Relaxed surfaces of PmCu3 (P63/mmc)

Miller indices refer to the conventional cell with roughly a = 6.2 Å, c = 4.3 Å. A slab's termination, or an adsorbate's site, needn't be the most stable one. Unless it was free, the lattice is the bulk crystal's, which may come from another functional.

A (0001) slab (12 Cu and 4 Pm atoms), relaxed in r2SCAN:
16
Lattice="6.1583 0 0 -3.0792 5.3333 0 0 0 21.8718" pbc="T T F"
Pm 0 3.556 7.771
Cu 1.232 0.711 7.86
Cu 4.926 0.711 7.86
Cu 3.079 3.911 7.86
Cu 0 1.453 9.894
Pm 3.079 1.778 9.887
Cu -1.821 4.607 9.894
Cu 1.821 4.607 9.894
Cu 1.258 0.726 11.978
Cu 4.9 0.726 11.978
Pm 0 3.556 11.985
Cu 3.079 3.881 11.978
Cu 0 1.423 14.012
Cu -1.847 4.622 14.012
Cu 1.847 4.622 14.012
Pm 3.079 1.778 14.101

A (0001) slab with H2O added as an adsorbate (12 Cu, 2 H, 1 O and 4 Pm atoms), relaxed in r2SCAN with the first 8 atoms held:
19
Lattice="6.1583 0 0 -3.0792 5.3333 0 0 0 21.8718" pbc="T T F"
Pm 0 3.556 6.521
Cu 1.232 0.711 6.61
Cu 4.926 0.711 6.61
Cu 3.079 3.911 6.61
Cu 0 1.453 8.644
Pm 3.079 1.778 8.637
Cu -1.821 4.607 8.644
Cu 1.821 4.607 8.644
Cu 1.265 0.728 10.735
Cu 4.894 0.727 10.734
Cu 3.079 3.88 10.71
Pm 0 3.551 10.754
Cu -0.001 1.41 12.777
Cu -1.872 4.604 12.756
Cu 1.867 4.606 12.761
Pm 3.079 1.766 12.945
H 3.747 0.072 15.148
H 2.223 0.181 15.184
O 3.029 0.722 15.243

A (0001) slab with NH3 added as an adsorbate (12 Cu, 3 H, 1 N and 4 Pm atoms), relaxed in r2SCAN with the first 8 atoms held:
20
Lattice="6.1583 0 0 -3.0792 5.3333 0 0 0 21.8718" pbc="T T F"
Pm 0 3.556 6.521
Cu 1.232 0.711 6.61
Cu 4.926 0.711 6.61
Cu 3.079 3.911 6.61
Cu 0 1.453 8.644
Pm 3.079 1.778 8.637
Cu -1.821 4.607 8.644
Cu 1.821 4.607 8.644
Cu 1.253 0.727 10.73
Cu 4.906 0.723 10.722
Cu 3.078 3.883 10.731
Pm -0.002 3.556 10.757
Cu -0.012 1.418 12.779
Cu -1.855 4.632 12.781
Cu 1.846 4.638 12.774
Pm 3.075 1.781 12.904
N 2.649 2.18 15.427
H 1.649 2.359 15.446
H 3.12 3.033 15.709
H 2.86 1.448 16.094
